Relaxed structures: P63/mmc BN(0001) on Fm-3m NaF(100)

9 cells of BN(0001) on 5 of NaF(100), with [1-100] along [001]; the film is strained by +4.9% and +0.9% in the plane and +0.4% along its normal. The learned potential PET-MAD placed the film on the substrate, for up to three pairs of terminations. DFT then relaxed up to 6 Å on each side of the interface, with the rest of the substrate held and the rest of the film rigid, and the same atoms of each slab alone.

The interface (54 B, 40 F, 54 N and 40 Na atoms), relaxed in r2SCAN+rVV10:
188
Lattice="3.2144 3.2144 0 -9.6432 6.4288 0 0 0 50.4" pbc="T T F"
Na -1.607 1.605 7.33
F -3.212 3.213 7.293
F 0.002 3.213 7.293
Na -4.821 4.819 7.33
Na -1.607 4.819 7.33
F -9.641 6.427 7.293
F -6.427 6.427 7.293
F -3.212 6.427 7.293
Na -8.035 8.033 7.33
Na -4.821 8.033 7.33
F -1.6 1.611 9.61
Na -3.209 3.217 9.604
Na 0.006 3.217 9.604
F -4.814 4.825 9.61
F -1.6 4.825 9.61
Na -9.637 6.432 9.604
Na -6.423 6.432 9.604
Na -3.209 6.432 9.604
F -8.028 8.04 9.61
F -4.814 8.04 9.61
F 0 0 11.898
Na -1.607 1.607 11.898
Na 1.607 1.607 11.898
F -3.214 3.214 11.898
F 0 3.214 11.898
Na -4.822 4.822 11.898
Na -1.607 4.822 11.898
F -6.429 6.429 11.898
F -3.214 6.429 11.898
Na -4.822 8.036 11.898
Na 0 0 14.171
F -1.607 1.607 14.171
F 1.607 1.607 14.171
Na -3.214 3.214 14.171
Na 0 3.214 14.171
F -4.822 4.822 14.171
F -1.607 4.822 14.171
Na -6.429 6.429 14.171
Na -3.214 6.429 14.171
F -4.822 8.036 14.171
F 0 0 16.444
Na -1.607 1.607 16.444
Na 1.607 1.607 16.444
F -3.214 3.214 16.444
F 0 3.214 16.444
Na -4.822 4.822 16.444
Na -1.607 4.822 16.444
F -6.429 6.429 16.444
F -3.214 6.429 16.444
Na -4.822 8.036 16.444
F -1.609 1.606 18.736
F 1.605 1.606 18.736
Na -3.217 3.213 18.736
Na -0.002 3.213 18.737
Na 3.212 3.213 18.737
F -4.824 4.821 18.737
F -1.61 4.821 18.735
Na -6.431 6.428 18.736
Na -3.217 6.428 18.737
F -4.824 8.035 18.735
Na -1.612 1.605 21.031
Na 1.603 1.605 21.031
F -3.22 3.212 21.026
F -0.005 3.212 21.028
F 3.21 3.212 21.028
Na -4.826 4.82 21.033
Na -1.612 4.819 21.029
F -6.434 6.426 21.026
F -3.219 6.427 21.029
Na -4.827 8.033 21.028
F -1.613 1.599 23.323
F 1.597 1.604 23.326
Na -3.222 3.213 23.308
Na -0.003 3.21 23.313
Na 3.208 3.214 23.314
F -4.828 4.817 23.331
F -1.619 4.816 23.317
Na -6.434 6.425 23.307
Na -3.219 6.427 23.317
F -4.831 8.027 23.315
N 0.115 0.749 26.314
B -1.319 1.109 26.322
B 1.186 1.817 26.319
N 0.828 3.251 26.317
N -3.455 4.322 26.339
B -4.889 4.677 26.312
B -2.386 5.388 26.344
N -5.242 6.11 26.345
N -2.745 6.821 26.304
B -4.178 7.18 26.347
N -1.669 2.541 26.377
B -3.102 2.89 26.386
B -0.604 3.608 26.373
N -0.954 5.04 26.389
N -7.74 5.398 26.393
B -6.674 6.463 26.388
N -7.024 7.895 26.369
B -5.958 8.96 26.371
B 0.082 0.719 29.633
N -1.351 1.072 29.631
N 1.15 1.786 29.634
B -1.703 2.506 29.632
N -3.136 2.858 29.634
B 0.797 3.218 29.632
N -0.636 3.572 29.634
B -3.49 4.29 29.632
N -4.922 4.643 29.634
B -0.989 5.005 29.63
B -7.772 5.363 29.628
N -2.422 5.356 29.632
B -5.273 6.076 29.63
N -6.705 6.431 29.635
B -2.774 6.789 29.63
N -4.206 7.144 29.631
B -7.06 7.863 29.632
N -5.991 8.929 29.631
N 0.125 0.758 32.89
B -1.308 1.111 32.89
B 1.192 1.825 32.89
N -1.661 2.543 32.89
B -3.094 2.897 32.89
N 0.839 3.258 32.89
B -0.594 3.611 32.89
N -3.447 4.329 32.89
B -4.88 4.682 32.89
N -0.946 5.043 32.89
N -7.732 5.401 32.89
B -2.379 5.397 32.89
N -5.232 6.115 32.89
B -6.665 6.468 32.89
N -2.732 6.829 32.89
B -4.165 7.183 32.89
N -7.018 7.901 32.89
B -5.951 8.968 32.89
B 0.118 0.752 36.14
N -1.316 1.105 36.141
N 1.184 1.819 36.141
B -1.668 2.538 36.14
N -3.102 2.89 36.141
B 0.832 3.252 36.14
N -0.602 3.605 36.141
B -3.454 4.323 36.14
N -4.887 4.676 36.141
B -0.954 5.037 36.14
B -7.74 5.395 36.14
N -2.387 5.391 36.141
B -5.24 6.109 36.14
N -6.673 6.462 36.141
B -2.74 6.823 36.14
N -4.173 7.176 36.141
B -7.025 7.895 36.14
N -5.959 8.962 36.141
N 0.136 0.764 39.539
B -1.297 1.118 39.54
B 1.203 1.832 39.54
N -1.65 2.55 39.539
B -3.083 2.903 39.54
N 0.85 3.264 39.539
B -0.582 3.618 39.54
N -3.436 4.336 39.539
B -4.868 4.689 39.54
N -0.935 5.05 39.539
N -7.721 5.407 39.539
B -2.368 5.404 39.54
N -5.221 6.122 39.539
B -6.654 6.475 39.54
N -2.721 6.836 39.539
B -4.154 7.189 39.54
N -7.007 7.907 39.539
B -5.94 8.975 39.54
B 0.12 0.739 42.921
N -1.313 1.092 42.922
N 1.187 1.807 42.922
B -1.665 2.525 42.921
N -3.098 2.878 42.922
B 0.835 3.239 42.921
N -0.598 3.593 42.922
B -3.451 4.311 42.921
N -4.884 4.664 42.922
B -0.951 5.025 42.921
B -7.737 5.382 42.921
N -2.384 5.378 42.922
B -5.237 6.096 42.921
N -6.67 6.45 42.922
B -2.737 6.811 42.921
N -4.17 7.164 42.922
B -7.023 7.882 42.921
N -5.956 8.95 42.922

The strained slab of P63/mmc BN(0001) alone (54 B and 54 N atoms), relaxed in r2SCAN+rVV10:
108
Lattice="3.2144 3.2144 0 -9.6432 6.4288 0 0 0 30.24" pbc="T T F"
N 0.127 0.747 6.712
B -1.305 1.1 6.713
B 1.195 1.815 6.713
N -1.658 2.533 6.711
B -3.091 2.886 6.713
N 0.842 3.247 6.711
B -0.59 3.6 6.714
N -3.444 4.318 6.711
B -4.877 4.672 6.713
N -0.944 5.033 6.711
N -7.73 5.39 6.711
B -2.376 5.386 6.714
N -5.23 6.104 6.711
B -6.662 6.458 6.714
N -2.73 6.819 6.711
B -4.162 7.172 6.713
N -7.016 7.89 6.711
B -5.948 8.958 6.713
B 0.089 0.716 10.096
N -1.344 1.069 10.096
N 1.156 1.783 10.096
B -1.697 2.501 10.096
N -3.13 2.855 10.096
B 0.804 3.216 10.095
N -0.63 3.569 10.096
B -3.483 4.288 10.096
N -4.916 4.641 10.096
B -0.982 5.002 10.095
B -7.768 5.359 10.096
N -2.416 5.355 10.096
B -5.268 6.073 10.095
N -6.701 6.426 10.096
B -2.768 6.788 10.095
N -4.201 7.141 10.096
B -7.054 7.859 10.096
N -5.987 8.927 10.096
N 0.1 0.734 13.497
B -1.333 1.087 13.496
B 1.167 1.801 13.496
N -1.686 2.519 13.497
B -3.119 2.873 13.496
N 0.814 3.234 13.497
B -0.619 3.587 13.496
N -3.472 4.305 13.497
B -4.905 4.659 13.496
N -0.972 5.02 13.497
N -7.758 5.377 13.497
B -2.405 5.373 13.496
N -5.257 6.091 13.497
B -6.691 6.444 13.496
N -2.757 6.805 13.497
B -4.19 7.159 13.496
N -7.043 7.877 13.497
B -5.976 8.944 13.496
B 0.092 0.728 16.747
N -1.341 1.081 16.748
N 1.159 1.795 16.748
B -1.693 2.514 16.747
N -3.127 2.866 16.748
B 0.807 3.228 16.747
N -0.627 3.581 16.748
B -3.479 4.299 16.747
N -4.912 4.652 16.748
B -0.979 5.014 16.747
B -7.765 5.371 16.747
N -2.412 5.367 16.748
B -5.265 6.085 16.747
N -6.698 6.438 16.748
B -2.765 6.799 16.747
N -4.198 7.152 16.748
B -7.051 7.871 16.747
N -5.984 8.938 16.748
N 0.111 0.74 20.146
B -1.322 1.094 20.146
B 1.178 1.808 20.146
N -1.675 2.526 20.146
B -3.108 2.88 20.146
N 0.825 3.24 20.146
B -0.608 3.594 20.146
N -3.461 4.312 20.146
B -4.893 4.665 20.146
N -0.961 5.026 20.146
N -7.747 5.383 20.146
B -2.393 5.38 20.146
N -5.247 6.098 20.146
B -6.679 6.451 20.146
N -2.746 6.812 20.146
B -4.179 7.165 20.146
N -7.032 7.883 20.146
B -5.965 8.951 20.146
B 0.095 0.715 23.528
N -1.338 1.069 23.529
N 1.162 1.783 23.529
B -1.691 2.501 23.528
N -3.124 2.854 23.529
B 0.809 3.215 23.528
N -0.624 3.569 23.529
B -3.476 4.287 23.528
N -4.909 4.64 23.529
B -0.976 5.001 23.528
B -7.762 5.358 23.528
N -2.409 5.354 23.529
B -5.262 6.072 23.528
N -6.695 6.426 23.529
B -2.762 6.787 23.528
N -4.195 7.14 23.529
B -7.048 7.858 23.528
N -5.981 8.926 23.529
